Relaxed structures: Fd-3m LaRu2(111) on C2/m Ga4GeO8(20-1)

3 cells of LaRu2(111) on 3 of Ga4GeO8(20-1), with [11-2] along [132]; the film is strained by −3.8% and −5.0% in the plane and +7.0% along its normal. The learned potential PET-MAD placed the film on the substrate, for up to three pairs of terminations. DFT then relaxed up to 6 Å on each side of the interface, with the rest of the substrate held and the rest of the film rigid, and the same atoms of each slab alone.

The interface (36 Ga, 9 Ge, 18 La, 72 O and 36 Ru atoms), relaxed in r2SCAN+rVV10:
171
Lattice="-4.5107 -7.7177 0 4.5107 -7.7177 0 0 0 48" pbc="T T F"
O -0.001 -14.334 7.223
O -1.504 -6.616 7.223
O 1.503 -6.616 7.223
Ga -3.007 -6.803 8.102
Ga 0 -6.804 8.102
Ga 3.007 -6.804 8.102
O -3.01 -8.342 9.253
O -0.003 -8.342 9.253
O 3.004 -8.342 9.253
O -3.008 -5.354 9.456
O 0 -5.354 9.456
O 3.007 -5.354 9.456
O -1.505 -10.583 9.577
O 1.502 -10.583 9.577
O -0.002 -2.865 9.577
Ga -0.002 -11.781 9.678
Ga -1.506 -4.063 9.678
Ga 1.501 -4.063 9.678
Ge -1.506 -8.848 10.314
Ge 1.501 -8.848 10.314
Ge -0.003 -1.131 10.314
O -0.002 -14.899 11.139
O -1.505 -7.181 11.139
O 1.502 -7.181 11.139
Ga -3.009 -6.054 11.401
Ga -0.002 -6.055 11.401
Ga 3.005 -6.055 11.401
O 0 -12.323 11.545
O -3.009 -9.399 11.478
O -0.002 -9.399 11.478
O 3.005 -9.399 11.478
O -1.503 -4.606 11.545
O 1.504 -4.606 11.545
Ga 0 -10.81 12.654
Ga -1.504 -3.092 12.654
Ga 1.504 -3.092 12.654
O -3.007 -6.182 13.342
O 0 -6.182 13.342
O 3.007 -6.182 13.342
O -1.504 -10.862 13.675
O 1.504 -10.862 13.675
O 0 -3.144 13.675
Ga 0 -13.988 14.368
Ga -1.504 -6.27 14.368
Ga 1.504 -6.27 14.368
O -1.504 -7.814 15.378
O 1.504 -7.814 15.378
O 0 -0.096 15.378
O 0 -12.497 15.506
O -1.504 -4.779 15.506
O 1.504 -4.779 15.506
Ga -1.504 -11.126 15.6
Ga 1.504 -11.126 15.6
Ga 0 -3.408 15.6
O -3.007 -9.976 15.919
O 0 -9.976 15.919
O 3.007 -9.976 15.919
Ge -3.007 -8.254 16.542
Ge 0 -8.254 16.542
Ge 3.007 -8.254 16.542
O -3.007 -6.532 17.166
O 0 -6.532 17.166
O 3.007 -6.532 17.166
Ga 0 -13.1 17.484
Ga -1.504 -5.382 17.484
Ga 1.504 -5.382 17.484
O -1.504 -11.728 17.579
O 1.504 -11.728 17.579
O 0 -4.011 17.579
O -1.504 -8.694 17.706
O 1.504 -8.694 17.706
O 0 -0.976 17.706
Ga -1.504 -10.237 18.716
Ga 1.504 -10.237 18.716
Ga 0 -2.52 18.716
O 0 -13.363 19.41
O -1.504 -5.646 19.41
O 1.504 -5.646 19.41
O 0 -10.326 19.742
O -1.504 -2.608 19.742
O 1.504 -2.608 19.742
Ga -0.003 -5.735 20.401
Ga 3.011 -5.722 20.396
Ga -3.008 -5.637 20.473
O 1.493 -11.822 21.438
O -1.516 -11.952 21.533
O 0.025 -4.241 21.526
O -3.003 -7.151 21.557
O 0.016 -7.142 21.599
O 3.002 -7.129 21.581
Ga 0.048 -10.567 21.716
Ga -1.552 -2.863 21.696
Ga 1.503 -2.787 21.65
O -1.498 -9.375 21.952
O 1.508 -9.36 22.044
O -0.005 -1.654 21.967
Ge -0.004 -15.383 22.653
Ge -1.481 -7.701 22.686
Ge 1.497 -7.678 22.754
Ga -1.447 -12.515 23.368
Ga -0.052 -4.791 23.378
O 0.003 -13.75 23.545
O -1.48 -6.05 23.516
O 1.501 -5.953 23.499
O -0.172 -11.152 23.65
O 1.508 -3.486 23.617
O -1.366 -3.444 23.596
O 3.012 -8.122 23.831
O -3.003 -8.153 23.853
O 0.006 -8.206 23.871
Ga 3.031 -9.729 24.694
Ga -3.035 -9.769 24.782
Ga 0.015 -9.818 24.848
Ga -2.965 -5.827 24.775
O 1.57 -9.723 25.831
O -0.021 -2.185 25.794
O -1.546 -9.782 25.866
Ru -2.841 -5.738 27.243
La 3.455 -5.916 27.427
La -1.303 -7.828 27.495
Ru 1.763 -8.448 27.647
La -1.296 -3.419 27.561
Ru -2.51 -10.821 27.68
Ru 3.403 -8.416 29.443
Ru -1.01 -10.93 29.469
Ru 0.954 -9.655 29.545
Ru -3.543 -7.075 29.519
Ru 1.042 -6.931 29.45
Ru 1.02 -4.568 29.453
Ru 0.995 -1.872 29.475
Ru 0.952 -12.299 29.564
Ru -1.225 -5.642 29.634
La -1.24 -8.281 31.207
La 3.272 -5.814 31.236
La -1.262 -3.195 31.259
Ru 0.247 -0.663 31.944
Ru 0.214 -10.874 31.984
Ru 0.31 -5.762 31.957
La 1.748 -8.346 32.506
La 1.761 -3.196 32.477
La -2.766 -5.774 32.566
Ru -0.51 -12.211 34.321
Ru 1.747 -10.928 34.316
Ru -0.508 -9.639 34.318
Ru -2.764 -8.355 34.316
Ru -0.51 -7.066 34.321
Ru 4.002 -7.066 34.318
Ru 1.747 -5.783 34.316
Ru -0.508 -4.494 34.318
Ru -0.51 -1.921 34.321
La 1.747 -8.354 36.067
La -2.764 -5.781 36.067
La 1.747 -3.208 36.067
Ru -1.269 -8.358 36.72
Ru 3.241 -5.786 36.72
Ru -1.269 -3.213 36.72
La 0.226 -10.928 37.236
La 0.226 -5.783 37.236
La 0.226 -0.638 37.236
Ru 0.25 -13.506 39.038
Ru -2.023 -9.65 39.038
Ru 2.481 -9.641 39.035
Ru 0.25 -8.361 39.038
Ru -2.03 -7.069 39.035
Ru 2.487 -7.078 39.038
Ru -2.023 -4.505 39.038
Ru 2.481 -4.496 39.035
Ru 0.25 -3.216 39.038
La 0.226 -10.931 40.646
La 0.226 -5.786 40.646
La 0.226 -0.641 40.646

The strained slab of Fd-3m LaRu2(111) alone (18 La and 36 Ru atoms), relaxed in r2SCAN+rVV10:
54
Lattice="-4.5107 -7.7177 0 4.5107 -7.7177 0 0 0 26.88" pbc="T T F"
La -1.158 -8.394 6.996
Ru 1.873 -8.368 6.98
Ru -2.638 -5.793 6.981
La 3.353 -5.824 6.996
La -1.157 -3.248 6.995
Ru 1.873 -3.223 6.982
Ru 1.048 -12.172 8.86
Ru -1.064 -10.95 8.872
Ru 1.06 -9.733 8.859
Ru 3.446 -8.378 8.872
Ru -3.451 -7.161 8.859
Ru 1.047 -7.028 8.861
Ru -1.065 -5.804 8.872
Ru 1.06 -4.589 8.859
Ru 1.047 -1.882 8.86
La -1.15 -8.391 10.634
La 3.362 -5.819 10.634
La -1.15 -3.246 10.634
Ru 0.366 -10.974 11.323
Ru 0.368 -5.828 11.323
Ru 0.367 -0.684 11.322
La 1.858 -8.397 11.878
La -2.652 -5.824 11.879
La 1.858 -3.252 11.878
Ru -0.406 -12.251 13.691
Ru 1.851 -10.968 13.687
Ru -0.405 -9.679 13.689
Ru -2.66 -8.395 13.687
Ru -0.406 -7.106 13.691
Ru 4.106 -7.106 13.689
Ru 1.851 -5.822 13.687
Ru -0.405 -4.534 13.689
Ru -0.406 -1.961 13.691
La 1.851 -8.393 15.438
La -2.66 -5.821 15.438
La 1.851 -3.248 15.438
Ru -1.166 -8.398 16.091
Ru 3.345 -5.826 16.091
Ru -1.166 -3.253 16.091
La 0.33 -10.968 16.607
La 0.33 -5.823 16.607
La 0.33 -0.678 16.607
Ru 0.354 -13.546 18.409
Ru -1.92 -9.69 18.409
Ru 2.585 -9.681 18.406
Ru 0.354 -8.401 18.409
Ru -1.926 -7.109 18.406
Ru 2.591 -7.118 18.409
Ru -1.92 -4.545 18.409
Ru 2.585 -4.536 18.406
Ru 0.354 -3.256 18.409
La 0.33 -10.971 20.017
La 0.33 -5.826 20.017
La 0.33 -0.681 20.017

The interface (36 Ga, 9 Ge, 18 La, 72 O and 36 Ru atoms), relaxed in r2SCAN+rVV10:
171
Lattice="-4.5107 -7.7177 0 4.5107 -7.7177 0 0 0 48" pbc="T T F"
O -0.001 -14.334 6.978
O -1.504 -6.616 6.978
O 1.503 -6.616 6.978
Ga -3.007 -6.803 7.856
Ga 0 -6.804 7.856
Ga 3.007 -6.804 7.856
O -3.01 -8.342 9.007
O -0.003 -8.342 9.007
O 3.004 -8.342 9.007
O -3.008 -5.354 9.211
O 0 -5.354 9.211
O 3.007 -5.354 9.211
O -1.505 -10.583 9.332
O 1.502 -10.583 9.332
O -0.002 -2.865 9.332
Ga -0.002 -11.781 9.433
Ga -1.506 -4.063 9.433
Ga 1.501 -4.063 9.433
Ge -1.506 -8.848 10.069
Ge 1.501 -8.848 10.069
Ge -0.003 -1.131 10.069
O -0.002 -14.899 10.894
O -1.505 -7.181 10.894
O 1.502 -7.181 10.894
O -3.009 -9.399 11.232
O -0.002 -9.399 11.232
O 3.005 -9.399 11.232
Ga -3.009 -6.054 11.155
Ga -0.002 -6.055 11.155
Ga 3.005 -6.055 11.155
O 0 -12.323 11.3
O -1.503 -4.606 11.3
O 1.504 -4.606 11.3
Ga 0 -10.81 12.408
Ga -1.504 -3.092 12.408
Ga 1.504 -3.092 12.408
O -3.007 -6.182 13.097
O 0 -6.182 13.097
O 3.007 -6.182 13.097
O -1.504 -10.862 13.429
O 1.504 -10.862 13.429
O 0 -3.144 13.429
Ga 0 -13.988 14.123
Ga -1.504 -6.27 14.123
Ga 1.504 -6.27 14.123
O -1.504 -7.814 15.133
O 1.504 -7.814 15.133
O 0 -0.096 15.133
O 0 -12.497 15.26
O -1.504 -4.779 15.26
O 1.504 -4.779 15.26
Ga -1.504 -11.126 15.355
Ga 1.504 -11.126 15.355
Ga 0 -3.408 15.355
O -3.007 -9.976 15.674
O 0 -9.976 15.674
O 3.007 -9.976 15.674
Ge -3.007 -8.254 16.297
Ge 0 -8.254 16.297
Ge 3.007 -8.254 16.297
O -3.007 -6.532 16.92
O 0 -6.532 16.92
O 3.007 -6.532 16.92
Ga 0 -13.1 17.239
Ga -1.504 -5.382 17.239
Ga 1.504 -5.382 17.239
O -1.504 -11.728 17.334
O 1.504 -11.728 17.334
O 0 -4.011 17.334
O -1.504 -8.694 17.461
O 1.504 -8.694 17.461
O 0 -0.976 17.461
Ga -1.504 -10.237 18.471
Ga 1.504 -10.237 18.471
Ga 0 -2.52 18.471
O 0 -13.363 19.165
O -1.504 -5.646 19.165
O 1.504 -5.646 19.165
O 0 -10.326 19.497
O -1.504 -2.608 19.497
O 1.504 -2.608 19.497
Ga -3.008 -5.737 20.178
Ga 0.001 -5.734 20.178
Ga 3.007 -5.715 20.182
O -1.502 -11.931 21.345
O 1.497 -11.944 21.325
O 3.006 -7.148 21.338
O 0.005 -4.223 21.326
Ga 0 -10.498 21.421
O -2.999 -7.153 21.368
O -0.005 -7.152 21.363
Ga -1.505 -2.785 21.405
Ga 1.505 -2.781 21.423
O -1.504 -9.38 21.749
O 1.501 -9.379 21.743
O 0.003 -1.664 21.744
Ge -0.001 -15.394 22.488
Ge -1.501 -7.69 22.522
Ge 1.503 -7.674 22.488
Ga -1.504 -12.48 23.222
Ga 1.496 -12.503 23.192
Ga 0.007 -4.783 23.194
O -0.005 -13.678 23.266
O -1.504 -5.967 23.305
O 1.507 -5.959 23.268
O -1.506 -3.472 23.399
O 0.016 -11.173 23.473
O 1.489 -3.454 23.475
O -3.006 -8.19 23.621
O 0 -8.181 23.63
O 3.007 -8.156 23.584
Ga 3.007 -9.735 24.554
Ga -3.033 -9.715 24.71
Ga 0.027 -9.715 24.701
O -1.5 -9.878 25.683
O 1.564 -9.747 25.658
O -0.064 -2.041 25.659
La 3.002 -9.244 27.747
La -1.474 -11.245 27.808
La -1.362 -6.582 27.833
Ru 0.743 -12.888 29.516
Ru -3.8 -7.748 29.538
Ru 2.971 -6.416 29.499
Ru -1.543 -4.022 29.541
Ru 0.739 -10.327 29.594
Ru -1.554 -8.91 29.601
Ru 0.808 -7.766 29.586
Ru 0.795 -5.126 29.555
Ru 0.718 -2.562 29.585
La -1.517 -11.571 31.312
La 2.989 -9.043 31.296
La -1.527 -6.445 31.342
Ru -0.046 -14.162 31.897
Ru -0.006 -9.002 31.939
Ru -0.013 -3.892 31.924
La 1.482 -11.593 32.597
La -3.032 -9.018 32.608
La 1.493 -6.447 32.584
Ru -0.775 -12.878 34.316
Ru -0.776 -10.305 34.319
Ru 1.48 -9.021 34.314
Ru -0.775 -7.732 34.316
Ru 3.734 -7.732 34.319
Ru -3.03 -6.449 34.314
Ru -0.776 -5.16 34.319
Ru 1.48 -3.876 34.314
Ru -0.775 -2.587 34.316
La 1.48 -11.594 36.134
La -3.031 -9.021 36.134
La 1.48 -6.449 36.134
Ru -1.541 -11.596 36.623
Ru 2.97 -9.023 36.623
Ru -1.541 -6.451 36.623
La -0.04 -14.167 37.323
La -0.04 -9.022 37.323
La -0.04 -3.877 37.323
Ru -0.097 -11.602 39.052
Ru -2.266 -10.37 39.058
Ru 2.243 -10.252 39.062
Ru 2.244 -7.798 39.058
Ru -2.268 -7.679 39.062
Ru -0.097 -6.456 39.052
Ru -2.266 -5.225 39.058
Ru 2.243 -5.107 39.062
Ru -0.097 -1.311 39.052
La -0.042 -14.176 41.03
Ru 1.466 -11.601 40.993
Ru -3.045 -9.028 40.993
La -0.042 -9.031 41.03
Ru 1.466 -6.455 40.993
La -0.042 -3.886 41.03

The strained slab of Fd-3m LaRu2(111) alone (18 La and 36 Ru atoms), relaxed in r2SCAN+rVV10:
54
Lattice="-4.5107 -7.7177 0 4.5107 -7.7177 0 0 0 26.88" pbc="T T F"
La -1.519 -11.556 6.833
La 3.002 -8.983 6.833
La -1.503 -6.41 6.833
Ru 0.729 -12.849 8.49
Ru 0.733 -10.29 8.488
Ru -1.563 -8.994 8.469
Ru -3.771 -7.712 8.487
Ru 0.733 -7.706 8.49
Ru 2.948 -6.42 8.469
Ru 0.736 -5.144 8.488
Ru -1.563 -3.847 8.47
Ru 0.727 -2.556 8.491
La -1.531 -11.568 10.286
La 2.982 -8.993 10.286
La -1.527 -6.423 10.286
Ru -0.024 -14.139 10.826
Ru -0.025 -8.996 10.826
Ru -0.026 -3.849 10.826
La 1.48 -11.568 11.529
La -3.031 -8.995 11.53
La 1.48 -6.423 11.531
Ru -0.779 -12.854 13.249
Ru 1.476 -8.997 13.247
Ru -0.779 -7.709 13.249
Ru -3.034 -6.425 13.247
Ru 1.476 -3.852 13.247
Ru -0.779 -2.563 13.249
Ru -0.78 -10.281 13.252
Ru 3.73 -7.709 13.252
Ru -0.78 -5.136 13.252
La 1.476 -11.57 15.066
La -3.035 -8.998 15.066
La 1.476 -6.425 15.066
Ru -1.545 -11.572 15.556
Ru 2.966 -8.999 15.556
Ru -1.545 -6.427 15.556
La -0.045 -14.143 16.255
La -0.045 -8.998 16.255
La -0.045 -3.853 16.255
Ru -0.101 -11.578 17.985
Ru -2.271 -10.347 17.991
Ru 2.239 -10.228 17.995
Ru 2.24 -7.774 17.991
Ru -2.272 -7.656 17.995
Ru -0.101 -6.433 17.985
Ru -2.271 -5.202 17.991
Ru 2.239 -5.083 17.995
Ru -0.101 -1.287 17.985
Ru 1.462 -11.577 19.926
Ru -3.049 -9.004 19.926
Ru 1.462 -6.432 19.926
La -0.047 -14.152 19.963
La -0.047 -9.007 19.963
La -0.047 -3.862 19.963
